Relaxed structures from a DFT study of a Si dangling bond (backed by two Si and one O) near the interface of La-doped HfO2/SiO2 on Si(001)

They can include metastable forms and reference structures, such as a clean host or a free molecule. Learned potentials proposed many of the starting structures, and made any amorphous part.

A periodic cell (H7Hf58La8O256Si244, net moment 1 μB), relaxed in HSE06:
573
Lattice="10.8885 10.8885 0 -10.8885 10.8885 0 -0.2157 0.2866 38.3443" pbc="T T T"
Si -3.541 12.388 0.158
Si 7.347 12.389 0.157
Si -4.466 6.604 0.34
Si -7.34 9.474 0.299
Si 3.545 9.478 0.297
Si 6.426 6.612 0.374
Si -1.643 3.967 0.468
Si 4.296 4.355 0.532
Si 1.63 7.023 0.469
Si -0.958 10.038 0.526
Si 9.931 10.038 0.525
Si -1.641 14.853 0.466
Si 4.296 15.243 0.53
Si 1.631 17.91 0.469
Si 0.677 0.954 0.631
Si 0.676 11.842 0.632
Si -5.581 8.324 1.534
Si 5.3 8.34 1.539
Si -5.356 13.516 1.509
Si 5.531 13.516 1.508
Si -2.875 5.509 1.711
Si -0.017 8.217 1.675
Si -2.866 16.391 1.718
Si -0.015 19.106 1.673
Si -0.14 2.781 1.83
Si -8.389 10.929 1.784
Si 2.497 10.929 1.786
Si -2.653 10.981 1.813
Si 8.237 10.983 1.813
Si -0.142 13.668 1.831
Si 2.762 5.529 1.861
Si 2.763 16.415 1.86
Si -6.854 12.307 2.94
Si 4.034 12.307 2.939
Si -1.452 6.878 2.995
Si -4.171 9.596 2.964
Si 6.72 9.6 2.966
Si -4.159 14.939 3.045
Si 6.728 14.945 3.042
Si -1.448 17.769 2.996
Si 1.309 4.146 3.084
Si -6.815 6.981 3.111
Si 4.072 6.983 3.112
Si 1.309 15.033 3.083
Si 1.256 9.537 3.178
Si 1.257 20.426 3.177
Si -1.454 1.487 3.255
Si -1.455 12.373 3.256
Si 2.694 2.767 4.383
Si -5.491 5.5 4.387
Si -0.09 5.523 4.391
Si 5.401 5.502 4.384
Si -2.81 8.235 4.36
Si 8.079 8.236 4.36
Si -5.531 10.949 4.354
Si 5.357 10.95 4.355
Si 2.693 13.654 4.383
Si -0.088 16.411 4.391
Si 2.658 8.23 4.505
Si -0.076 10.944 4.502
Si 10.813 10.946 4.501
Si -2.844 13.703 4.537
Si 8.044 13.708 4.532
Si 2.662 19.119 4.501
Si 4.013 4.162 5.745
Si 4.01 15.049 5.747
Si 1.332 1.421 5.792
Si -1.43 4.185 5.8
Si -4.125 6.852 5.754
Si 1.269 6.853 5.794
Si 6.765 6.853 5.754
Si -6.859 9.616 5.789
Si -1.471 9.576 5.779
Si 4.029 9.616 5.788
Si 9.419 9.577 5.778
Si -4.212 12.293 5.797
Si 1.331 12.309 5.793
Si 6.677 12.297 5.794
Si -1.429 15.073 5.8
Si 1.272 17.742 5.791
Si -0.065 2.796 7.122
Si 2.643 5.49 7.126
Si -5.501 8.221 7.112
Si -0.087 8.236 7.136
Si 5.387 8.222 7.111
Si -2.818 10.936 7.13
Si 8.071 10.939 7.127
Si -5.548 13.688 7.138
Si -0.065 13.684 7.123
Si 5.34 13.688 7.139
Si 2.643 16.378 7.126
Si -0.084 19.125 7.134
Si -2.778 5.532 7.165
Si -8.212 10.955 7.166
Si 2.676 10.954 7.167
Si -2.777 16.42 7.164
Si 1.289 4.144 8.491
Si -1.424 6.893 8.516
Si 4.013 6.862 8.468
Si -4.159 9.583 8.491
Si 1.291 9.585 8.501
Si 6.73 9.585 8.489
Si -6.886 12.335 8.52
Si -1.446 12.31 8.466
Si 4.002 12.334 8.52
Si 9.443 12.31 8.466
Si -4.159 15.036 8.488
Si 1.288 15.032 8.491
Si 6.729 15.036 8.489
Si -1.422 17.782 8.514
Si 4.013 17.75 8.469
Si 1.292 20.474 8.501
Si -0.06 0.097 9.836
Si -0.052 5.522 9.842
Si 5.369 5.512 9.846
Si -5.495 10.973 9.841
Si -0.06 10.985 9.837
Si 5.394 10.973 9.841
Si -2.825 13.642 9.845
Si 8.063 13.642 9.845
Si -0.052 16.411 9.841
Si 5.369 16.4 9.847
Si 2.617 2.783 9.866
Si -2.798 8.244 9.857
Si 2.657 8.203 9.853
Si 8.091 8.245 9.855
Si 2.617 13.672 9.867
Si 2.657 19.091 9.853
Si -1.425 4.125 11.125
Si -1.425 15.014 11.124
Si 1.315 6.834 11.246
Si -4.151 6.872 11.207
Si -6.857 9.607 11.154
Si -1.439 9.642 11.168
Si 4.032 9.607 11.154
Si 9.45 9.642 11.167
Si -6.89 15.022 11.185
Si 3.998 15.021 11.186
Si 1.315 17.723 11.246
Si -4.15 17.761 11.205
Si 1.27 1.445 11.257
Si -4.19 12.317 11.277
Si 1.269 12.333 11.258
Si 6.698 12.317 11.277
Si -2.786 5.427 12.481
Si -5.502 8.283 12.531
Si -0.078 8.278 12.486
Si 5.388 8.283 12.53
Si -8.185 10.952 12.538
Si 2.704 10.952 12.537
Si -2.786 16.316 12.48
Si -0.078 19.167 12.485
Si -0.124 2.845 12.587
Si 2.675 5.417 12.613
Si -2.758 10.974 12.596
Si 8.131 10.974 12.595
Si -5.631 13.672 12.629
Si -0.124 13.733 12.587
Si 5.257 13.672 12.629
Si 2.675 16.305 12.614
Si -1.404 6.822 13.745
Si -1.405 17.71 13.745
Si -6.84 6.879 13.844
Si 4.049 6.879 13.843
Si -9.593 9.636 13.838
Si 1.296 9.636 13.838
Si -4.123 9.61 13.935
Si 6.766 9.61 13.935
Si -4.194 15.037 13.886
Si 6.695 15.037 13.887
Si -1.467 1.509 13.985
Si 1.3 4.054 14.047
Si -1.467 12.397 13.985
Si 1.3 14.943 14.047
Si -6.988 12.305 14.081
Si 3.9 12.305 14.081
Si 0.233 5.844 15.118
Si -2.957 7.91 15.081
Si 2.479 8.053 15.1
Si -10.578 11.354 15.075
Si 0.311 11.354 15.075
Si 0.233 16.732 15.118
Si -2.957 18.799 15.08
Si 2.479 18.942 15.1
Si -5.26 5.785 15.18
Si -5.26 16.674 15.179
Si -5.272 11.185 15.271
Si 5.617 11.185 15.271
Si -3.125 13.508 15.311
Si 7.763 13.508 15.311
Si -8.905 13.058 15.407
Si 1.983 13.058 15.407
O 1.352 6.958 15.543
O 1.352 17.847 15.543
O -4.101 6.874 15.633
O -4.101 17.763 15.632
O -4.196 12.334 15.742
O 6.693 12.334 15.742
O -2.029 8.368 16.348
O -2.029 19.257 16.348
H -0.097 10.855 16.404
H -5.865 16.107 16.41
H 5.024 16.107 16.411
H -0.097 21.744 16.404
O -7.717 8.592 16.475
O 3.172 8.592 16.475
O -0.398 5.424 16.554
O -5.839 10.467 16.625
O 5.05 10.467 16.625
O -0.398 16.312 16.553
O -2.681 3.422 16.665
O -2.681 14.31 16.665
O 2.027 2.348 17.074
O 2.027 13.236 17.075
Si -7.092 9.777 17.362
Si 3.796 9.776 17.362
O -8.232 10.841 17.683
O 2.656 10.841 17.682
Si -1.976 8.308 17.945
Si -1.976 19.196 17.945
Si -0.366 5.626 18.136
Si -0.366 16.514 18.135
Si -2.756 3.969 18.183
Si -2.756 14.857 18.183
Si -8.974 12.139 18.302
Si 1.915 12.139 18.302
O -3.648 5.313 18.353
O -1.438 9.731 18.427
O 9.451 9.731 18.427
O -3.649 16.201 18.353
O -1.001 7.1 18.538
O -3.447 7.975 18.509
O 7.441 7.975 18.508
O -1.001 17.988 18.538
O 0.371 0.808 18.599
O 0.372 11.696 18.599
O -1.273 4.408 18.69
O -1.273 15.297 18.689
O 1.109 5.596 18.784
O -6.572 9.158 18.765
O 4.316 9.158 18.765
O 1.109 16.484 18.784
O -5.689 6.707 19.083
O 5.2 6.707 19.083
O -3.391 13.692 19.078
O 7.498 13.692 19.078
Si -4.07 6.632 19.195
Si -4.071 17.521 19.195
Si -0.575 10.673 19.426
Si 10.313 10.673 19.425
Si -6.609 7.855 19.747
Si 4.279 7.855 19.747
O -8.321 12.575 19.709
O 2.568 12.575 19.709
O -5.186 11.892 19.891
O 5.703 11.892 19.891
O 2.81 7.217 20.011
O 2.81 18.106 20.011
O 3.21 4.659 20.133
Si 2.052 5.78 20.085
O 3.21 15.548 20.132
Si 2.053 16.668 20.084
O 0.327 9.57 20.247
O 0.327 20.459 20.247
Si -4.332 13.185 20.28
Si 6.556 13.185 20.28
O -1.527 11.458 20.427
O 9.361 11.458 20.427
O -3.6 6.668 20.739
O -5.29 14.477 20.676
O 5.599 14.477 20.676
O -3.6 17.557 20.739
O -8.009 9.88 20.867
O 2.879 9.88 20.867
O -5.776 8.475 21.015
O 5.112 8.475 21.015
Hf -6.137 10.604 21.064
Hf 4.751 10.604 21.063
O 0.587 3.109 21.264
O 0.587 13.997 21.264
Si -6.621 15.188 21.306
Si 4.268 15.188 21.306
O 1.062 5.674 21.39
O 1.062 16.563 21.389
La -0.947 7.422 21.499
Si -9.473 9.782 21.476
Si 1.415 9.781 21.476
La -0.947 18.311 21.499
O -1.388 5.02 21.591
O -3.431 13.004 21.617
O 7.457 13.004 21.617
O -1.388 15.909 21.592
O -2.408 9.181 21.662
O 8.481 9.181 21.662
Hf -8.764 12.846 21.661
Hf 2.124 12.845 21.661
Si 0.055 4.427 21.978
Si 0.056 15.316 21.978
O 4.905 5.575 22.064
Hf -2.525 11.181 22.108
Hf 8.364 11.181 22.108
O 4.904 16.463 22.064
O -9.811 11.192 22.222
O 1.078 11.192 22.222
Hf -4.102 8.311 22.331
Hf 6.786 8.311 22.331
O -4.556 10.41 22.33
O 6.333 10.41 22.33
O -6.97 11.809 22.347
O 3.919 11.809 22.347
La -3.563 4.633 22.443
O 1.087 8.55 22.421
O -7.419 14.292 22.375
O 3.47 14.292 22.374
La -3.563 15.522 22.443
O 1.086 19.439 22.421
O -3.071 6.809 23.156
O -3.071 17.697 23.156
O -1.269 11.465 23.547
O 9.619 11.465 23.547
O 0.033 4.173 23.561
O 0.035 15.062 23.562
O 2.646 6.816 23.697
O 2.646 17.705 23.697
O -0.674 7.454 23.764
O -5.598 8.129 23.827
O 5.29 8.129 23.827
O -0.674 18.342 23.764
Hf 4.486 6.365 23.918
O -8.93 12.868 23.917
O 1.959 12.868 23.917
Hf 4.485 17.254 23.918
O -5.093 13.366 24.108
O 5.795 13.366 24.108
Hf -6.896 12.621 24.231
Hf 3.992 12.62 24.232
O -3.335 9.112 24.345
O 7.553 9.112 24.345
O -4.724 5.099 24.42
Hf 1.158 7.879 24.439
O -4.724 15.987 24.42
Hf 1.158 18.768 24.44
Hf 0.462 0.809 24.521
Hf 0.462 11.697 24.521
Hf -2.245 7.483 24.981
O -9.549 9.929 24.954
O 1.34 9.929 24.954
O -6.722 10.786 25.035
O 4.167 10.786 25.036
Hf -2.245 18.371 24.981
Hf -5.019 9.71 25.296
Hf 5.869 9.71 25.296
Hf -0.165 4.306 25.525
O 0.791 6.059 25.451
Hf -0.165 15.195 25.525
O 0.79 16.948 25.452
O -1.887 5.488 25.579
O -1.888 16.377 25.579
O -0.491 2.159 25.736
O -0.491 13.048 25.736
Hf -4.874 14.522 25.764
Hf 6.014 14.522 25.764
O 4.178 5.894 25.861
O 4.177 16.783 25.861
O -6.669 13.567 26.189
O 4.22 13.567 26.189
O 2.232 7.952 26.296
O -1.065 8.48 26.262
O 2.232 18.841 26.296
O -1.065 19.369 26.262
O -3.159 13.865 26.416
O 7.729 13.865 26.416
O -6.079 8.657 26.592
O 4.809 8.656 26.593
Hf -8.115 9.885 26.578
Hf 2.773 9.884 26.578
O -4.221 10.882 26.672
O 6.667 10.882 26.672
O -8.96 11.767 26.735
O 1.928 11.767 26.735
O 1.524 4.03 26.802
Hf 2.317 5.96 26.785
O -3.467 7.385 26.818
O 1.524 14.918 26.802
Hf 2.317 16.849 26.785
O -3.468 18.273 26.818
O -4.572 5.028 27.325
O -4.571 15.917 27.325
Hf -1.706 1.982 27.448
Hf -5.492 6.846 27.361
Hf 5.397 6.846 27.361
Hf -1.705 12.87 27.447
O -1 4.096 27.537
Hf -2.59 5.442 27.538
O -1 14.984 27.538
Hf -2.59 16.331 27.539
O -1.197 10.912 27.764
O 9.691 10.913 27.764
Hf -7.667 12.855 27.845
Hf 3.221 12.855 27.845
Hf -1.875 8.787 28.024
O -6.808 10.875 27.973
O 4.08 10.875 27.974
Hf -1.874 19.676 28.024
O 3.791 5.963 28.298
O 3.792 16.851 28.298
O 1.089 6.146 28.414
O -9.153 9.563 28.443
O 1.735 9.562 28.443
O 1.09 17.035 28.415
Hf -4.725 11.22 28.556
Hf 6.163 11.22 28.556
O -1.661 6.802 28.696
O -1.661 17.691 28.695
O -0.125 2.143 28.805
Hf 0.692 4.062 28.799
O -0.125 13.031 28.805
Hf 0.692 14.951 28.799
O -3.271 12.668 28.95
O 7.618 12.668 28.951
O -3.47 9.593 29.051
O 7.419 9.593 29.051
O -5.841 12.995 29.076
O 5.047 12.995 29.076
O 2.524 3.375 29.15
Hf -10.529 11.061 29.178
Hf 0.36 11.061 29.177
O 2.524 14.263 29.151
O -5.108 7.213 29.311
O 5.78 7.213 29.311
O -2.865 4.645 29.429
O -2.865 15.534 29.429
O -0.527 9.159 29.505
O -0.527 20.047 29.505
O -8.607 11.808 29.596
O 2.281 11.808 29.596
Hf 1.158 7.737 29.72
Hf 1.158 18.626 29.72
O -7.674 8.01 29.853
O 3.214 8.01 29.854
Hf -7.631 10.034 29.989
Hf 3.258 10.034 29.989
Hf -4.185 14.175 30.144
Hf 6.703 14.175 30.144
Hf 4.133 6.164 30.247
O -5.623 10.197 30.167
O 5.266 10.197 30.168
Hf 4.133 17.052 30.247
O -5.786 15.308 30.526
O 5.102 15.308 30.526
O -0.044 4.631 30.654
Hf -4.419 8.609 30.652
Hf 6.47 8.609 30.652
O -0.044 15.52 30.655
O 2.182 5.766 30.849
Hf -1.796 5.889 30.805
Hf -1.796 16.777 30.806
O -2.773 7.613 30.913
O 2.183 16.653 30.851
O -2.772 18.502 30.913
O -0.167 7.138 31.026
O -0.167 18.027 31.026
O -0.089 0.534 31.178
O 1.498 9.249 31.215
O -0.09 11.422 31.178
La -7.305 13.242 31.16
La 3.583 13.241 31.161
O 1.499 20.138 31.215
O -4.788 12.898 31.663
O 6.1 12.898 31.663
O 1.186 2.898 31.761
O -3.022 4.265 31.839
Si 1.338 4.672 31.807
O -5.771 7.417 31.764
O 5.118 7.416 31.765
O 1.185 13.786 31.761
O -3.023 15.154 31.84
Si 1.338 15.559 31.808
O -7.536 10.894 31.874
O 3.352 10.893 31.874
La -1.11 8.945 32.005
La -1.11 19.833 32.006
Si 0.054 1.787 32.194
Si 0.053 12.676 32.194
O -1.439 2.345 32.311
O -1.44 13.234 32.311
O -3.619 9.579 32.48
O 7.269 9.578 32.48
O 2.946 4.294 32.56
O 2.945 15.181 32.563
O -1.616 6.55 32.938
O -1.617 17.439 32.937
Si -2.405 3.392 33.064
Hf -8.591 9.701 33.077
Hf 2.297 9.7 33.077
Si -2.406 14.281 33.064
O 0.658 5.224 33.155
O 0.657 16.113 33.156
Si -6.25 7.43 33.33
Si 4.639 7.43 33.33
Si -4.857 12.851 33.285
Si 6.032 12.851 33.285
O -7.772 7.941 33.375
O 3.116 7.94 33.374
O -6.066 13.916 33.63
O 4.823 13.917 33.631
O 0.522 1.321 33.697
O 0.52 12.209 33.696
Si 3.978 4.442 33.794
O 4.792 5.858 33.766
O -5.098 11.341 33.812
O 5.791 11.341 33.811
Si 3.979 15.331 33.796
O 4.792 16.746 33.765
Si -0.742 5.607 33.877
O 0.304 9.721 33.882
Si -4.395 9.853 33.885
Si 6.494 9.853 33.885
O -3.507 13.453 33.907
O 7.382 13.452 33.907
Si -0.742 16.496 33.878
O 0.305 20.61 33.882
O -1.573 4.236 34.137
O -5.37 8.556 34.107
O 5.518 8.556 34.107
O -1.574 15.125 34.137
O -7.829 10.675 34.636
O 3.058 10.675 34.635
Si -10.84 11.075 34.783
Si 0.047 11.075 34.782
O 3.261 4.435 35.211
O -3.49 9.88 35.241
O 7.399 9.881 35.241
O 3.265 15.325 35.214
O -0.375 6.182 35.336
O -1.461 11.404 35.273
O 9.428 11.404 35.272
O -0.376 17.072 35.336
Si -8.272 11.293 36.029
Si 2.616 11.294 36.028
O -9.891 11 36.09
O 0.997 11.001 36.09
O -8.145 12.907 36.061
O 2.743 12.908 36.058
Si 2.508 3.581 36.337
Si -2.638 10.812 36.254
Si 8.251 10.812 36.254
Si 2.507 14.47 36.337
O 0.966 4.077 36.358
O 0.966 14.967 36.352
Si 0.094 5.414 36.673
Si 0.094 16.303 36.671
O -3.628 11.864 37.042
O 7.261 11.864 37.042
O -7.421 10.632 37.254
O 3.465 10.635 37.253
H -4.049 7.413 37.447
O -1.844 9.961 37.39
O 9.047 9.963 37.389
O -1.195 4.978 37.524
O 0.937 6.498 37.5
O -1.194 15.863 37.522
O 0.937 17.386 37.499
H 0.809 1.791 37.658
O 3.179 3.938 37.739
H 0.809 12.68 37.659
O 3.171 14.822 37.744
O -2.873 3.121 38.215
O 5.099 5.767 38.237
O 2.411 8.472 38.246
O -2.874 14.009 38.214
O 5.096 16.642 38.221
O 2.412 19.359 38.247
